Relaxed structures: Cmc21 Cs2Se3(110) on P-1 HfZrO4(101) [baddeleyite (-101)]

2 cells of Cs2Se3(110) on 3 of HfZrO4(101), with [1-10] along [10-1]; the film is strained by −3.5% and −4.6% in the plane and +2.9% along its normal. The learned potential PET-MAD placed the film on the substrate, for up to three pairs of terminations. DFT then relaxed up to 6 Å on each side of the interface, with the rest of the substrate held and the rest of the film rigid, and the same atoms of each slab alone.

The interface (32 Cs, 30 Hf, 120 O, 48 Se and 30 Zr atoms), relaxed in r2SCAN+rVV10:
260
Lattice="0.001 6.738 0 -15.5807 0 0 0 0 61.44" pbc="T T F"
O -10.732 0.855 6.874
O -5.539 0.855 6.874
O -0.345 0.855 6.874
O -11.562 3.836 7.797
O -6.369 3.836 7.797
O -1.175 3.836 7.797
Zr -10.504 5.802 7.819
Zr -5.311 5.802 7.819
Zr -0.117 5.802 7.819
O -14.284 4.189 8.012
O -9.09 4.189 8.012
O -3.897 4.189 8.012
Zr -15.431 2.324 8.197
Zr -10.237 2.324 8.197
Zr -5.044 2.324 8.197
O -14.566 0.339 8.862
O -9.373 0.339 8.862
O -4.179 0.339 8.862
O -12.019 6.022 9.051
O -6.826 6.022 9.051
O -1.632 6.022 9.051
Hf -12.77 4.038 9.495
Hf -7.577 4.038 9.495
Hf -2.383 4.038 9.495
O -11.665 2.04 9.704
O -6.472 2.04 9.704
O -1.278 2.04 9.704
O -14.171 2.516 10.032
O -8.978 2.516 10.032
O -3.784 2.516 10.032
Hf -13.134 0.568 10.246
Hf -7.94 0.568 10.246
Hf -2.746 0.568 10.246
O -13.795 5.343 10.772
O -8.601 5.343 10.772
O -3.408 5.343 10.772
O -11.218 4.213 10.964
O -6.024 4.213 10.964
O -0.831 4.213 10.964
Zr -10.557 2.322 11.63
Zr -5.363 2.322 11.63
Zr -0.17 2.322 11.63
O -11.595 0.323 11.779
O -6.402 0.323 11.779
O -1.208 0.323 11.779
O -14.259 0.786 12.028
O -9.065 0.786 12.028
O -3.871 0.786 12.028
Zr -15.313 5.521 12.133
Zr -10.12 5.521 12.133
Zr -4.926 5.521 12.133
O -14.664 3.595 12.805
O -9.47 3.595 12.805
O -4.277 3.595 12.805
O -12.077 2.486 12.996
O -6.883 2.486 12.996
O -1.69 2.486 12.996
Hf -12.727 0.533 13.608
Hf -7.534 0.533 13.608
Hf -2.34 0.533 13.608
O -11.692 5.287 13.756
O -6.499 5.287 13.756
O -1.305 5.287 13.756
O -14.185 5.774 14.011
O -8.991 5.774 14.011
O -3.798 5.774 14.011
Hf -13.151 3.79 14.158
Hf -7.957 3.79 14.158
Hf -2.764 3.79 14.158
O -13.801 1.837 14.77
O -8.608 1.837 14.77
O -3.414 1.837 14.77
O -11.214 0.728 14.961
O -6.02 0.728 14.961
O -0.827 0.728 14.961
Zr -10.567 5.521 15.606
Zr -5.374 5.521 15.606
Zr -0.18 5.521 15.606
O -11.621 3.54 15.745
O -6.427 3.54 15.745
O -1.234 3.54 15.745
O -14.269 4.016 15.989
O -9.076 4.016 15.989
O -3.882 4.016 15.989
Zr -15.323 2.035 16.128
Zr -10.129 2.035 16.128
Zr -4.936 2.035 16.128
O -14.677 0.089 16.773
O -9.484 0.089 16.773
O -4.29 0.089 16.773
O -12.089 5.718 16.964
O -6.896 5.718 16.964
O -1.702 5.718 16.964
Hf -12.74 3.766 17.576
Hf -7.546 3.766 17.576
Hf -2.352 3.766 17.576
O -11.705 1.782 17.724
O -6.512 1.782 17.724
O -1.318 1.782 17.724
O -14.198 2.268 17.979
O -9.005 2.268 17.979
O -3.811 2.268 17.979
Hf -13.164 0.285 18.126
Hf -7.97 0.285 18.126
Hf -2.777 0.285 18.126
O -13.814 5.07 18.738
O -8.62 5.07 18.738
O -3.426 5.07 18.738
O -11.226 3.961 18.929
O -6.033 3.961 18.929
O -0.839 3.961 18.929
Zr -10.581 2.016 19.574
Zr -5.387 2.016 19.574
Zr -0.193 2.016 19.574
O -11.634 0.034 19.714
O -6.441 0.034 19.714
O -1.247 0.034 19.714
O -14.283 0.511 19.957
O -9.089 0.511 19.957
O -3.895 0.511 19.957
Zr -15.335 5.267 20.096
Zr -10.142 5.267 20.096
Zr -4.948 5.267 20.096
O -14.69 3.322 20.741
O -9.496 3.322 20.741
O -4.302 3.322 20.741
O -12.102 2.213 20.932
O -6.909 2.213 20.932
O -1.715 2.213 20.932
Hf -12.76 0.276 21.57
Hf -7.557 0.275 21.574
Hf -2.38 0.28 21.569
O -11.716 5.006 21.68
O -6.521 5.024 21.688
O -1.331 5.024 21.68
O -9.011 5.497 21.948
O -14.205 5.49 21.958
O -3.818 5.49 21.953
Hf -13.178 3.484 22.096
Hf -7.968 3.492 22.079
Hf -2.795 3.489 22.09
O -13.836 1.582 22.735
O -8.638 1.573 22.741
O -3.464 1.584 22.719
O -11.233 0.455 22.918
O -6.069 0.44 22.966
O -0.886 0.446 22.961
Zr -10.571 5.242 23.48
Zr -0.209 5.25 23.493
Zr -5.38 5.254 23.528
O -11.642 3.287 23.712
O -6.425 3.296 23.655
O -1.244 3.314 23.652
O -9.094 3.747 23.946
O -3.883 3.744 23.993
O -14.289 3.76 24.008
Zr -10.191 1.738 24.191
Zr -4.988 1.728 24.226
Zr -15.41 1.767 24.211
O -14.62 6.532 24.674
O -9.465 6.486 24.733
O -4.195 6.523 24.683
O -12.068 5.485 24.818
O -6.712 5.442 25.036
O -1.509 5.435 25.037
Hf -7.69 3.437 25.41
Hf -12.891 3.489 25.486
Hf -2.481 3.47 25.469
O -1.356 1.634 25.643
O -11.749 1.646 25.738
O -6.558 1.611 25.69
Hf -13.129 0.03 25.899
O -14.195 1.986 25.923
O -9.019 1.964 25.883
O -3.806 1.966 25.949
Hf -7.966 6.712 26.041
Hf -2.703 6.736 26.027
O -8.281 4.752 26.771
O -3.178 4.827 26.76
O -13.272 4.97 26.894
Cs -5.379 3.488 28.089
Cs -10.366 3.487 28.389
Se -1.785 0.421 28.589
Se -8.094 0.667 28.692
Se -2.273 5.033 29.579
Cs -14.178 5.285 29.834
Se -8.036 5.599 30.337
Se -13.103 1.949 30.355
Cs -4.846 0.37 30.808
Se -5.722 3.736 31.41
Se -10.085 5.327 31.462
Cs -0.834 1.982 31.82
Se -1.871 5.355 31.873
Cs -8.968 1.912 32.035
Se -12.516 2.656 32.538
Se -4.392 2.926 33.204
Se -13.735 1.423 34.171
Se -5.945 1.423 34.171
Cs -14.948 4.805 34.338
Cs -7.158 4.805 34.338
Cs -11.048 6.107 35.306
Cs -3.257 6.107 35.306
Se -9.84 2.753 35.486
Se -2.05 2.753 35.486
Se -8.49 1.278 36.783
Se -0.699 1.278 36.783
Cs -12.789 2.434 37.534
Cs -4.998 2.434 37.534
Se -13.746 5.852 37.76
Se -5.955 5.852 37.76
Se -9.878 0.691 38.631
Se -2.088 0.691 38.631
Cs -8.897 4.106 38.846
Cs -1.106 4.106 38.846
Se -12.371 5.261 39.615
Se -4.58 5.261 39.615
Se -13.735 3.793 40.901
Se -5.944 3.793 40.901
Cs -14.949 0.436 41.068
Cs -7.158 0.436 41.068
Cs -11.048 1.739 42.036
Cs -3.258 1.739 42.036
Se -9.84 5.122 42.216
Se -2.049 5.122 42.216
Se -8.489 3.648 43.513
Se -0.699 3.648 43.513
Cs -12.788 4.803 44.264
Cs -4.998 4.803 44.264
Se -13.746 1.483 44.49
Se -5.956 1.483 44.49
Se -9.878 3.061 45.36
Se -2.088 3.061 45.36
Cs -8.896 6.475 45.575
Cs -1.106 6.475 45.575
Se -12.371 0.892 46.345
Se -4.581 0.892 46.345
Se -13.734 6.162 47.63
Se -5.944 6.162 47.63
Cs -14.948 2.806 47.798
Cs -7.158 2.806 47.798
Cs -11.048 4.108 48.766
Cs -3.258 4.108 48.766
Se -9.84 0.753 48.946
Se -2.05 0.753 48.946
Se -8.435 6.001 50.184
Se -0.645 6.001 50.184
Cs -12.77 0.366 51.052
Cs -4.98 0.366 51.052
Se -13.868 3.768 51.138
Se -6.078 3.768 51.138
Se -9.806 5.34 52.018
Se -2.015 5.34 52.018
Cs -8.96 1.983 52.395
Cs -1.17 1.983 52.395
Se -12.43 3.289 52.969
Se -4.639 3.289 52.969
Se -13.667 1.938 54.475
Se -5.877 1.938 54.475
Cs -14.826 5.29 54.47
Cs -7.035 5.29 54.47

The strained slab of Cmc21 Cs2Se3(110) alone (32 Cs and 48 Se atoms), relaxed in r2SCAN+rVV10:
80
Lattice="0.001 6.738 0 -15.5807 0 0 0 0 40.32" pbc="T T F"
Se -9.805 0.242 7.239
Se -1.993 0.238 7.242
Cs -10.973 3.628 7.255
Cs -3.169 3.621 7.265
Se -8.567 5.627 8.74
Se -0.761 5.616 8.743
Cs -12.884 0.183 9.312
Cs -5.077 0.171 9.317
Se -13.725 3.561 9.704
Se -5.934 3.554 9.699
Se -10.004 5.144 10.573
Se -2.205 5.133 10.571
Cs -8.903 1.808 10.663
Cs -1.104 1.795 10.666
Se -12.36 2.893 11.544
Se -4.569 2.89 11.54
Se -13.765 1.402 12.776
Se -5.974 1.402 12.776
Cs -14.978 4.784 12.944
Cs -7.188 4.784 12.944
Cs -11.077 6.086 13.912
Cs -3.287 6.086 13.912
Se -9.87 2.732 14.092
Se -2.079 2.732 14.092
Se -8.519 1.257 15.389
Se -0.729 1.257 15.389
Cs -12.818 2.413 16.14
Cs -5.028 2.413 16.14
Se -13.775 5.831 16.366
Se -5.985 5.831 16.366
Se -9.908 0.67 17.236
Se -2.118 0.67 17.236
Cs -8.927 4.085 17.451
Cs -1.136 4.085 17.451
Se -12.4 5.239 18.221
Se -4.61 5.239 18.221
Se -13.764 3.772 19.506
Se -5.974 3.772 19.506
Cs -14.979 0.415 19.674
Cs -7.188 0.415 19.674
Cs -11.078 1.718 20.642
Cs -3.288 1.718 20.642
Se -9.87 5.101 20.822
Se -2.079 5.101 20.822
Se -8.519 3.627 22.119
Se -0.729 3.627 22.119
Cs -12.818 4.782 22.87
Cs -5.028 4.782 22.87
Se -13.776 1.462 23.096
Se -5.986 1.462 23.096
Se -9.908 3.04 23.966
Se -2.117 3.04 23.966
Cs -8.926 6.454 24.181
Cs -1.136 6.454 24.181
Se -12.401 0.871 24.951
Se -4.611 0.871 24.951
Se -13.764 6.141 26.236
Se -5.974 6.141 26.236
Cs -14.978 2.785 26.403
Cs -7.188 2.785 26.403
Cs -11.078 4.087 27.372
Cs -3.287 4.087 27.372
Se -9.87 0.732 27.552
Se -2.08 0.732 27.552
Se -8.465 5.98 28.789
Se -0.674 5.98 28.789
Cs -12.8 0.345 29.658
Cs -5.01 0.345 29.658
Se -13.898 3.747 29.744
Se -6.108 3.747 29.744
Se -9.835 5.319 30.624
Se -2.045 5.319 30.624
Cs -8.99 1.962 31
Cs -1.2 1.962 31
Se -12.459 3.268 31.575
Se -4.669 3.268 31.575
Se -13.697 1.917 33.081
Se -5.907 1.917 33.081
Cs -14.855 5.269 33.076
Cs -7.065 5.269 33.076

The interface (32 Cs, 30 Hf, 120 O, 48 Se and 30 Zr atoms), relaxed in r2SCAN+rVV10:
260
Lattice="0.001 6.738 0 -15.5807 0 0 0 0 61.44" pbc="T T F"
O -12.523 5.844 6.901
O -7.329 5.844 6.901
O -2.135 5.844 6.901
O -11.714 2.094 7.802
O -6.52 2.094 7.802
O -1.327 2.094 7.802
Hf -12.764 4.057 7.828
Hf -7.571 4.057 7.828
Hf -2.377 4.057 7.828
O -14.162 2.438 8.008
O -8.968 2.438 8.008
O -3.774 2.438 8.008
Hf -13.022 0.579 8.21
Hf -7.829 0.579 8.21
Hf -2.635 0.579 8.21
O -13.919 5.322 8.841
O -8.725 5.322 8.841
O -3.532 5.322 8.841
O -11.277 4.267 9.07
O -6.083 4.267 9.07
O -0.889 4.267 9.07
Zr -10.499 2.293 9.504
Zr -5.305 2.293 9.504
Zr -0.112 2.293 9.504
O -11.627 0.296 9.714
O -6.433 0.296 9.714
O -1.24 0.296 9.714
O -14.265 0.764 10.031
O -9.071 0.764 10.031
O -3.878 0.764 10.031
Zr -15.325 5.556 10.255
Zr -10.131 5.556 10.255
Zr -4.938 5.556 10.255
O -14.655 3.598 10.79
O -9.462 3.598 10.79
O -4.268 3.598 10.79
O -12.056 2.464 10.994
O -6.862 2.464 10.994
O -1.669 2.464 10.994
Hf -12.726 0.568 11.62
Hf -7.533 0.568 11.62
Hf -2.339 0.568 11.62
O -11.705 5.305 11.783
O -6.512 5.305 11.783
O -1.318 5.305 11.783
O -14.192 5.781 12.047
O -8.998 5.781 12.047
O -3.805 5.781 12.047
Hf -13.147 3.766 12.153
Hf -7.953 3.766 12.153
Hf -2.759 3.766 12.153
O -13.801 1.837 12.794
O -8.608 1.837 12.794
O -3.414 1.837 12.794
O -11.214 0.728 12.985
O -6.02 0.728 12.985
O -0.827 0.728 12.985
Zr -10.567 5.521 13.63
Zr -5.374 5.521 13.63
Zr -0.18 5.521 13.63
O -11.621 3.54 13.77
O -6.427 3.54 13.77
O -1.234 3.54 13.77
O -14.269 4.016 14.013
O -9.076 4.016 14.013
O -3.882 4.016 14.013
Zr -15.323 2.035 14.153
Zr -10.129 2.035 14.153
Zr -4.936 2.035 14.153
O -14.677 0.089 14.798
O -9.484 0.089 14.798
O -4.29 0.089 14.798
O -12.089 5.718 14.989
O -6.896 5.718 14.989
O -1.702 5.718 14.989
Hf -12.74 3.766 15.6
Hf -7.546 3.766 15.6
Hf -2.352 3.766 15.6
O -11.705 1.782 15.748
O -6.512 1.782 15.748
O -1.318 1.782 15.748
O -14.198 2.268 16.003
O -9.005 2.268 16.003
O -3.811 2.268 16.003
Hf -13.164 0.285 16.151
Hf -7.97 0.285 16.151
Hf -2.777 0.285 16.151
O -13.814 5.07 16.762
O -8.62 5.07 16.762
O -3.426 5.07 16.762
O -11.226 3.961 16.953
O -6.033 3.961 16.953
O -0.839 3.961 16.953
Zr -10.581 2.016 17.598
Zr -5.387 2.016 17.598
Zr -0.193 2.016 17.598
O -11.634 0.034 17.738
O -6.441 0.034 17.738
O -1.247 0.034 17.738
O -14.283 0.511 17.981
O -9.089 0.511 17.981
O -3.895 0.511 17.981
Zr -15.335 5.267 18.121
Zr -10.142 5.267 18.121
Zr -4.948 5.267 18.121
O -14.69 3.322 18.766
O -9.496 3.322 18.766
O -4.302 3.322 18.766
O -12.102 2.213 18.957
O -6.909 2.213 18.957
O -1.715 2.213 18.957
Hf -12.753 0.261 19.568
Hf -7.559 0.261 19.568
Hf -2.366 0.261 19.568
O -11.718 5.015 19.716
O -6.524 5.015 19.716
O -1.331 5.015 19.716
O -14.211 5.501 19.971
O -9.017 5.501 19.971
O -3.823 5.501 19.971
Hf -13.176 3.517 20.119
Hf -7.983 3.517 20.119
Hf -2.789 3.517 20.119
O -13.827 1.565 20.73
O -8.633 1.565 20.73
O -3.44 1.565 20.73
O -11.24 0.456 20.921
O -6.046 0.456 20.921
O -0.852 0.456 20.921
Zr -10.577 5.264 21.585
Zr -5.405 5.258 21.588
Zr -0.205 5.259 21.588
O -11.635 3.278 21.692
O -6.448 3.272 21.706
O -1.258 3.257 21.683
O -3.923 3.735 21.948
O -14.307 3.732 21.955
O -9.105 3.733 21.955
Zr -15.35 1.734 22.085
Zr -10.147 1.738 22.082
Zr -4.977 1.737 22.081
O -14.716 6.564 22.779
O -9.493 6.567 22.758
O -4.33 6.557 22.774
O -1.775 5.457 22.899
O -12.102 5.442 22.956
O -6.913 5.436 22.969
Hf -12.754 3.497 23.492
Hf -7.572 3.499 23.537
Hf -2.403 3.49 23.467
O -11.744 1.547 23.645
O -6.562 1.529 23.676
O -1.358 1.528 23.702
O -14.222 2.01 24.004
O -9.049 2 23.99
O -3.852 2.002 23.966
Hf -13.127 0.012 24.211
Hf -2.775 0.001 24.183
Hf -7.96 6.716 24.232
O -0.807 3.739 24.669
O -3.443 4.737 24.746
O -13.862 4.774 24.702
O -8.715 4.759 24.701
O -11.406 3.69 24.972
O -6.165 3.705 24.965
Zr -10.497 1.723 25.46
Zr -5.307 1.693 25.466
Zr -0.085 1.746 25.474
O -11.634 6.608 25.663
O -6.428 6.578 25.735
O -1.245 6.631 25.723
O -14.361 0.234 25.905
O -9.161 0.2 25.928
O -3.941 0.211 25.884
Zr -15.437 5.017 25.857
Zr -10.238 5.01 26.013
Zr -4.96 5 26.04
O -9.809 3.049 26.766
O -4.676 2.996 26.802
O -15.401 3.232 26.887
Cs -2.489 1.612 28.295
Cs -8.597 1.314 28.691
Se -10.616 4.82 28.749
Se -4.261 4.81 28.75
Se -11.643 6.598 30.003
Cs -15.032 4.891 30.364
Se -4.431 6.506 30.485
Cs -7.487 4.944 30.781
Se -14.398 1.569 31.236
Se -6.521 1.661 31.407
Se -2.329 0.087 31.524
Se -10.273 0.161 31.903
Cs -11.42 3.496 32.049
Cs -3.509 3.469 32.115
Se -0.107 2.46 33.028
Se -7.963 2.442 33.153
Se -14.244 3.939 34.212
Se -6.453 3.939 34.212
Cs -13.03 0.557 34.379
Cs -5.24 0.557 34.379
Cs -9.139 5.993 35.348
Cs -1.349 5.993 35.348
Se -10.348 2.609 35.527
Se -2.558 2.609 35.527
Se -11.698 4.083 36.824
Se -3.908 4.083 36.824
Cs -15.19 2.928 37.575
Cs -7.399 2.928 37.575
Se -14.232 6.248 37.801
Se -6.441 6.248 37.801
Se -10.31 4.67 38.672
Se -2.519 4.67 38.672
Cs -11.291 1.256 38.887
Cs -3.501 1.256 38.887
Se -7.817 0.101 39.657
Se -0.027 0.101 39.657
Se -14.244 1.569 40.942
Se -6.454 1.569 40.942
Cs -13.03 4.926 41.109
Cs -5.239 4.926 41.109
Cs -9.14 3.623 42.077
Cs -1.349 3.623 42.077
Se -10.348 0.24 42.257
Se -2.558 0.24 42.257
Se -11.699 1.714 43.554
Se -3.908 1.714 43.554
Cs -15.19 0.558 44.305
Cs -7.4 0.558 44.305
Se -14.232 3.879 44.531
Se -6.442 3.879 44.531
Se -10.31 2.301 45.402
Se -2.52 2.301 45.402
Cs -11.291 5.625 45.617
Cs -3.5 5.625 45.617
Se -7.817 4.47 46.386
Se -0.027 4.47 46.386
Se -14.243 5.938 47.672
Se -6.453 5.938 47.672
Cs -13.03 2.556 47.839
Cs -5.24 2.556 47.839
Cs -9.14 1.254 48.807
Cs -1.35 1.254 48.807
Se -10.348 4.608 48.987
Se -2.557 4.608 48.987
Se -11.752 6.098 50.225
Se -3.962 6.098 50.225
Cs -15.208 4.995 51.093
Cs -7.418 4.995 51.093
Se -14.11 1.593 51.179
Se -6.32 1.593 51.179
Se -10.382 0.022 52.06
Se -2.592 0.022 52.06
Cs -11.228 3.378 52.436
Cs -3.437 3.378 52.436
Se -15.549 2.073 53.01
Se -7.758 2.073 53.01
Cs -13.153 0.072 54.511
Cs -5.362 0.072 54.511
Se -14.311 3.424 54.516
Se -6.521 3.424 54.516
